Relaxed structures from a DFT study of MoO(acac)2(OH) adsorbed on Mo(110)

They can include metastable forms and reference structures, such as a clean host or a free molecule. Learned potentials proposed many of the starting structures, and made any amorphous part.

A slab (C10H15Mo101O6), relaxed in rev-vdW-DF2 with the first 50 atoms held:
132
Lattice="13.6343 0 0 -4.5448 12.8545 0 0 0 25" pbc="T T F"
Mo 0 0 6
Mo 2.727 0 6
Mo 5.454 0 6
Mo 8.181 0 6
Mo 10.907 0 6
Mo -0.909 2.571 6
Mo 1.818 2.571 6
Mo 4.545 2.571 6
Mo 7.272 2.571 6
Mo 9.998 2.571 6
Mo -1.818 5.142 6
Mo 0.909 5.142 6
Mo 3.636 5.142 6
Mo 6.363 5.142 6
Mo 9.089 5.142 6
Mo -2.727 7.713 6
Mo 0 7.713 6
Mo 2.727 7.713 6
Mo 5.454 7.713 6
Mo 8.181 7.713 6
Mo -3.636 10.284 6
Mo -0.909 10.284 6
Mo 1.818 10.284 6
Mo 4.545 10.284 6
Mo 7.272 10.284 6
Mo 0.909 1.286 8.226
Mo 3.636 1.286 8.226
Mo 6.363 1.286 8.226
Mo 9.089 1.286 8.226
Mo 11.816 1.286 8.226
Mo 0 3.856 8.226
Mo 2.727 3.856 8.226
Mo 5.454 3.856 8.226
Mo 8.181 3.856 8.226
Mo 10.907 3.856 8.226
Mo -0.909 6.427 8.226
Mo 1.818 6.427 8.226
Mo 4.545 6.427 8.226
Mo 7.272 6.427 8.226
Mo 9.999 6.427 8.226
Mo -1.818 8.998 8.226
Mo 0.909 8.998 8.226
Mo 3.636 8.998 8.226
Mo 6.363 8.998 8.226
Mo 9.089 8.998 8.226
Mo -2.727 11.569 8.226
Mo 0 11.569 8.226
Mo 2.727 11.569 8.226
Mo 5.454 11.569 8.226
Mo 8.181 11.569 8.226
Mo -0.909 2.573 10.45
Mo 1.814 2.576 10.438
Mo 4.547 2.558 10.425
Mo 9.983 2.588 10.441
Mo 1.801 10.28 10.43
Mo 7.263 10.284 10.434
Mo -4.534 12.843 10.43
Mo 0.889 12.815 10.434
Mo -1.825 12.853 10.439
Mo 8.174 0.015 10.522
Mo 10.897 0.007 10.462
Mo 7.256 2.547 10.476
Mo 3.634 5.137 10.45
Mo 6.368 5.14 10.469
Mo 9.092 5.148 10.452
Mo 0.891 5.152 10.465
Mo 11.806 5.161 10.47
Mo -2.705 7.718 10.473
Mo -0.006 7.727 10.453
Mo 2.722 7.716 10.453
Mo 5.453 7.721 10.455
Mo 8.191 7.711 10.451
Mo -0.924 10.281 10.477
Mo 4.523 10.304 10.479
Mo 9.998 10.277 10.452
Mo 11.891 1.266 12.544
Mo 0.938 1.273 12.564
Mo 3.634 1.311 12.574
Mo 10.993 3.797 12.588
Mo 2.749 3.883 12.568
Mo 5.37 3.884 12.646
Mo 1.822 6.463 12.586
Mo 4.463 6.508 12.585
Mo -1.853 8.989 12.628
Mo 0.944 9.027 12.561
Mo 3.648 9.015 12.607
Mo 6.338 8.997 12.594
Mo 9.011 9.039 12.568
Mo -2.734 11.589 12.587
Mo -0.022 11.576 12.566
Mo 8.183 11.573 12.582
Mo 6.269 1.306 12.677
Mo 9.229 1.368 12.711
Mo 0.052 3.863 12.665
Mo 8.177 3.863 12.695
Mo -0.888 6.439 12.741
Mo 9.912 6.417 12.735
Mo 7.225 6.465 12.675
Mo 2.702 11.623 12.728
Mo 5.53 11.591 12.66
O 6.656 4.873 13.809
O 4.927 12.75 14.278
O 8.419 2.473 14.391
H 0.61 3.183 14.524
C 7.124 0.353 14.701
C 7.161 1.833 14.688
O 11.293 4.036 14.727
C -1.087 4.706 14.661
Mo 9.437 4.779 14.736
C 3.672 12.225 14.667
O 10.231 6.688 14.813
C -2.055 7.07 14.79
H -2.353 9.271 14.762
C -1.01 6.123 14.982
C 0.004 3.846 15.249
H 6.274 0.002 15.296
C -1.892 8.446 15.38
H -0.115 6.46 15.511
H -0.839 8.689 15.565
H 4.526 10.49 15.624
H 6.304 3.577 15.66
C 6.414 2.5 15.822
H 0.762 4.443 15.77
C 3.786 11.276 15.838
H 5.418 2.048 15.934
H -0.44 3.099 15.924
H 2.819 10.792 16.038
O 8.268 5.161 16.219
H -2.464 8.515 16.323
H 8.047 6.08 16.457
H 4.103 11.822 16.746
H 6.975 2.358 16.764

A slab (C10H15Mo101O6), relaxed in rev-vdW-DF2 with the first 50 atoms held:
132
Lattice="13.6343 0 0 -4.5448 12.8545 0 0 0 25" pbc="T T F"
Mo 0 0 6
Mo 2.727 0 6
Mo 5.454 0 6
Mo 8.181 0 6
Mo 10.907 0 6
Mo -0.909 2.571 6
Mo 1.818 2.571 6
Mo 4.545 2.571 6
Mo 7.272 2.571 6
Mo 9.998 2.571 6
Mo -1.818 5.142 6
Mo 0.909 5.142 6
Mo 3.636 5.142 6
Mo 6.363 5.142 6
Mo 9.089 5.142 6
Mo -2.727 7.713 6
Mo 0 7.713 6
Mo 2.727 7.713 6
Mo 5.454 7.713 6
Mo 8.181 7.713 6
Mo -3.636 10.284 6
Mo -0.909 10.284 6
Mo 1.818 10.284 6
Mo 4.545 10.284 6
Mo 7.272 10.284 6
Mo 0.909 1.286 8.226
Mo 3.636 1.286 8.226
Mo 6.363 1.286 8.226
Mo 9.089 1.286 8.226
Mo 11.816 1.286 8.226
Mo 0 3.856 8.226
Mo 2.727 3.856 8.226
Mo 5.454 3.856 8.226
Mo 8.181 3.856 8.226
Mo 10.907 3.856 8.226
Mo -0.909 6.427 8.226
Mo 1.818 6.427 8.226
Mo 4.545 6.427 8.226
Mo 7.272 6.427 8.226
Mo 9.999 6.427 8.226
Mo -1.818 8.998 8.226
Mo 0.909 8.998 8.226
Mo 3.636 8.998 8.226
Mo 6.363 8.998 8.226
Mo 9.089 8.998 8.226
Mo -2.727 11.569 8.226
Mo 0 11.569 8.226
Mo 2.727 11.569 8.226
Mo 5.454 11.569 8.226
Mo 8.181 11.569 8.226
Mo 1.813 2.562 10.424
Mo 7.276 2.563 10.444
Mo -1.795 5.139 10.441
Mo 9.115 5.178 10.411
Mo 8.184 7.714 10.449
Mo -1.823 12.849 10.446
Mo 0.915 12.818 10.442
Mo 9.083 12.851 10.445
Mo 8.183 -0.001 10.47
Mo 10.879 0.016 10.483
Mo -0.909 2.576 10.466
Mo 4.532 2.58 10.45
Mo 10 2.589 10.459
Mo 0.939 5.125 10.479
Mo 3.64 5.129 10.483
Mo 6.337 5.166 10.456
Mo -2.707 7.725 10.459
Mo 0.014 7.705 10.457
Mo 2.752 7.698 10.479
Mo 5.469 7.707 10.456
Mo -0.916 10.28 10.465
Mo 1.807 10.277 10.455
Mo 4.525 10.294 10.48
Mo 7.256 10.285 10.455
Mo 9.99 10.279 10.458
Mo 3.559 1.297 12.538
Mo 8.167 3.941 12.537
Mo 10.037 6.454 12.539
Mo 11.898 1.228 12.576
Mo 0.905 1.26 12.587
Mo 6.261 1.252 12.57
Mo -0.03 3.84 12.574
Mo -0.919 6.407 12.576
Mo 7.307 6.427 12.645
Mo -1.809 8.992 12.593
Mo 0.915 8.992 12.569
Mo 3.644 8.992 12.583
Mo 6.354 8.993 12.561
Mo 9.093 9.016 12.592
Mo -2.75 11.556 12.585
Mo -0.019 11.562 12.619
Mo 8.195 11.55 12.586
Mo 5.518 3.818 12.68
Mo 10.926 3.83 12.653
Mo 1.824 6.433 12.656
Mo 4.56 6.404 12.745
Mo 2.73 11.562 12.749
Mo 5.451 11.577 12.674
Mo 9.104 1.305 12.769
Mo 2.736 3.817 12.755
O 9.428 3.127 13.944
H 7.84 5.996 14.644
H 1.094 6.589 14.599
H 6.199 11.385 14.614
O 6.152 1.085 14.672
Mo 7.533 2.579 14.705
O 2.868 4.171 14.693
C 3.11 5.526 14.696
H -0.555 12.085 14.651
C 1.634 12.531 14.732
O 8.892 0.916 14.848
O 5.777 3.975 14.78
C 5.7 5.353 14.813
C 4.16 12.392 14.768
C 4.445 6.031 14.97
C 2.851 11.836 14.998
C 6.915 6.09 15.303
C 1.973 6.331 15.286
C 5.336 11.631 15.326
C 0.358 11.993 15.319
H 4.497 6.999 15.472
H 6.702 7.15 15.482
H 2.785 10.881 15.521
H 0.46 10.946 15.628
H 2.314 7.285 15.707
H 5.028 10.67 15.755
H 1.476 5.719 16.057
H 5.84 12.252 16.084
H 7.297 5.608 16.218
H 0.061 12.611 16.184
O 8.134 3.539 16.285
H 9.108 3.568 16.366

A slab (C10H15Mo101O6), relaxed in rev-vdW-DF2 with the first 50 atoms held:
132
Lattice="13.6343 0 0 -4.5448 12.8545 0 0 0 25" pbc="T T F"
Mo 0 0 6
Mo 2.727 0 6
Mo 5.454 0 6
Mo 8.181 0 6
Mo 10.907 0 6
Mo -0.909 2.571 6
Mo 1.818 2.571 6
Mo 4.545 2.571 6
Mo 7.272 2.571 6
Mo 9.998 2.571 6
Mo -1.818 5.142 6
Mo 0.909 5.142 6
Mo 3.636 5.142 6
Mo 6.363 5.142 6
Mo 9.089 5.142 6
Mo -2.727 7.713 6
Mo 0 7.713 6
Mo 2.727 7.713 6
Mo 5.454 7.713 6
Mo 8.181 7.713 6
Mo -3.636 10.284 6
Mo -0.909 10.284 6
Mo 1.818 10.284 6
Mo 4.545 10.284 6
Mo 7.272 10.284 6
Mo 0.909 1.286 8.226
Mo 3.636 1.286 8.226
Mo 6.363 1.286 8.226
Mo 9.089 1.286 8.226
Mo 11.816 1.286 8.226
Mo 0 3.856 8.226
Mo 2.727 3.856 8.226
Mo 5.454 3.856 8.226
Mo 8.181 3.856 8.226
Mo 10.907 3.856 8.226
Mo -0.909 6.427 8.226
Mo 1.818 6.427 8.226
Mo 4.545 6.427 8.226
Mo 7.272 6.427 8.226
Mo 9.999 6.427 8.226
Mo -1.818 8.998 8.226
Mo 0.909 8.998 8.226
Mo 3.636 8.998 8.226
Mo 6.363 8.998 8.226
Mo 9.089 8.998 8.226
Mo -2.727 11.569 8.226
Mo 0 11.569 8.226
Mo 2.727 11.569 8.226
Mo 5.454 11.569 8.226
Mo 8.181 11.569 8.226
Mo 1.83 2.564 10.449
Mo 7.287 2.577 10.433
Mo 10.01 2.604 10.44
Mo 12.723 2.57 10.444
Mo 0.919 5.142 10.444
Mo 3.636 5.148 10.446
Mo -1.797 5.178 10.431
Mo -2.712 7.72 10.433
Mo 5.457 7.718 10.442
Mo -0.925 10.267 10.435
Mo 7.272 10.269 10.437
Mo -1.836 12.826 10.419
Mo 9.085 12.849 10.432
Mo 4.534 2.574 10.47
Mo 6.359 5.142 10.475
Mo 9.095 5.139 10.51
Mo 0.013 7.721 10.467
Mo 2.731 7.728 10.454
Mo 8.195 7.691 10.484
Mo 1.795 10.296 10.483
Mo 4.526 10.304 10.487
Mo 9.986 10.268 10.458
Mo 0.896 12.831 10.461
Mo 3.621 12.845 10.477
Mo 6.361 12.849 10.468
Mo 0.923 1.275 12.597
Mo 6.357 1.348 12.555
Mo 9.208 1.332 12.609
Mo 11.927 1.258 12.594
Mo 5.333 3.836 12.634
Mo 8.115 3.844 12.645
Mo 0.012 3.864 12.583
Mo 2.679 3.877 12.603
Mo -0.895 6.436 12.573
Mo 1.827 6.425 12.593
Mo 4.549 6.413 12.592
Mo -1.828 8.991 12.559
Mo 0.926 9.006 12.594
Mo 3.629 8.997 12.593
Mo 6.365 8.99 12.595
Mo 9.059 8.992 12.595
Mo -2.762 11.546 12.552
Mo 5.531 11.53 12.639
Mo 8.171 11.559 12.598
Mo 3.524 1.245 12.7
Mo 11.021 3.85 12.661
Mo 7.186 6.404 12.656
Mo 10.046 6.4 12.711
Mo -0.007 11.593 12.672
Mo 2.728 11.582 12.824
O 4.388 12.535 14.02
O 8.933 2.748 14.292
O 7.911 5.281 14.258
O 5.69 2.114 14.451
Mo 7.568 0.979 14.72
C 4.41 1.545 14.733
C 10.171 3.337 14.699
C 9.168 5.785 14.688
C 4.27 0.091 14.797
C 10.219 4.778 14.815
C 0.667 11.821 14.807
O 2.061 12.047 14.853
H 11.074 1.462 15.307
H -1.215 12.674 15.285
H 11.085 5.121 15.388
H 3.646 3.419 15.495
H 8.331 7.581 15.549
H 0.926 9.795 15.521
C 10.927 2.489 15.692
H -0.74 10.416 15.68
C 3.668 2.353 15.776
C 9.032 6.778 15.822
C 0.322 10.687 15.755
H 2.631 2.005 15.88
H 11.917 2.92 15.893
H 10.006 7.235 16.051
O 7.432 1.726 16.506
H 10.364 2.417 16.64
H 6.787 2.436 16.672
H 8.655 6.274 16.73
H 4.165 2.263 16.762
H 0.546 10.986 16.796

A slab (C10H15Mo101O6), relaxed in rev-vdW-DF2 with the first 50 atoms held:
132
Lattice="13.6343 0 0 -4.5448 12.8545 0 0 0 25" pbc="T T F"
Mo 0 0 6
Mo 2.727 0 6
Mo 5.454 0 6
Mo 8.181 0 6
Mo 10.907 0 6
Mo -0.909 2.571 6
Mo 1.818 2.571 6
Mo 4.545 2.571 6
Mo 7.272 2.571 6
Mo 9.998 2.571 6
Mo -1.818 5.142 6
Mo 0.909 5.142 6
Mo 3.636 5.142 6
Mo 6.363 5.142 6
Mo 9.089 5.142 6
Mo -2.727 7.713 6
Mo 0 7.713 6
Mo 2.727 7.713 6
Mo 5.454 7.713 6
Mo 8.181 7.713 6
Mo -3.636 10.284 6
Mo -0.909 10.284 6
Mo 1.818 10.284 6
Mo 4.545 10.284 6
Mo 7.272 10.284 6
Mo 0.909 1.286 8.226
Mo 3.636 1.286 8.226
Mo 6.363 1.286 8.226
Mo 9.089 1.286 8.226
Mo 11.816 1.286 8.226
Mo 0 3.856 8.226
Mo 2.727 3.856 8.226
Mo 5.454 3.856 8.226
Mo 8.181 3.856 8.226
Mo 10.907 3.856 8.226
Mo -0.909 6.427 8.226
Mo 1.818 6.427 8.226
Mo 4.545 6.427 8.226
Mo 7.272 6.427 8.226
Mo 9.999 6.427 8.226
Mo -1.818 8.998 8.226
Mo 0.909 8.998 8.226
Mo 3.636 8.998 8.226
Mo 6.363 8.998 8.226
Mo 9.089 8.998 8.226
Mo -2.727 11.569 8.226
Mo 0 11.569 8.226
Mo 2.727 11.569 8.226
Mo 5.454 11.569 8.226
Mo 8.181 11.569 8.226
Mo 4.544 2.581 10.443
Mo 3.629 5.182 10.45
Mo 2.748 7.738 10.411
Mo 5.464 7.737 10.422
Mo -0.912 10.261 10.413
Mo 1.796 10.269 10.414
Mo 9.075 12.841 10.433
Mo 8.168 0.019 10.502
Mo 10.902 0.015 10.471
Mo 1.823 2.548 10.455
Mo -0.881 2.553 10.494
Mo 7.285 2.574 10.454
Mo 10.015 2.572 10.454
Mo 0.912 5.136 10.487
Mo 9.088 5.136 10.454
Mo 11.817 5.129 10.459
Mo 6.352 5.161 10.462
Mo 0.004 7.694 10.459
Mo 8.181 7.711 10.465
Mo 10.905 7.708 10.454
Mo 4.547 10.308 10.457
Mo 7.27 10.284 10.455
Mo 9.994 10.277 10.46
Mo -1.829 12.826 10.451
Mo 0.925 12.844 10.486
Mo 3.639 9.019 12.549
Mo 3.672 1.245 12.598
Mo 11.802 1.288 12.597
Mo 5.472 3.824 12.584
Mo 10.911 3.841 12.596
Mo -0.006 3.928 12.642
Mo 2.711 3.856 12.579
Mo 8.191 3.897 12.565
Mo -0.963 6.435 12.598
Mo 7.286 6.435 12.587
Mo 10.002 6.424 12.606
Mo -1.823 9.004 12.575
Mo 0.898 8.97 12.565
Mo 6.363 8.977 12.587
Mo 9.085 8.988 12.595
Mo 5.51 11.54 12.604
Mo -2.759 11.557 12.562
Mo 8.174 11.564 12.592
Mo 9.079 1.235 12.68
Mo 6.356 1.396 12.709
Mo 4.514 6.44 12.683
Mo 1.802 6.536 12.703
Mo 0.04 11.509 12.692
Mo 2.738 11.463 12.673
Mo 0.931 1.235 12.778
O 7.621 0.864 14.293
O 4.174 4.003 14.3
O 4.729 1.051 14.429
O 1.573 4.177 14.373
O 1.195 1.596 14.737
C 4.322 5.384 14.67
C 1.705 5.562 14.712
C 2.87 12.388 14.7
C 0.186 12.495 14.707
Mo 2.867 2.33 14.778
C 3.057 6.11 14.77
C 1.512 11.872 14.781
H 1.485 10.925 15.329
H 3.123 7.03 15.358
H 4.909 12.126 15.373
H 6.276 5.07 15.527
H -0.308 5.703 15.483
H -1.81 12.443 15.553
C 3.881 11.919 15.719
C 5.322 5.556 15.788
C 0.718 5.981 15.775
C -0.786 12.115 15.802
H 0.749 7.068 15.93
H 3.79 10.84 15.9
H -0.814 11.022 15.919
H 5.518 6.625 15.957
O 3.613 2.364 16.598
H 4.95 5.111 16.73
H 0.949 5.481 16.735
H 3.73 12.457 16.674
H -0.499 12.582 16.76
H 3.412 3.149 17.137
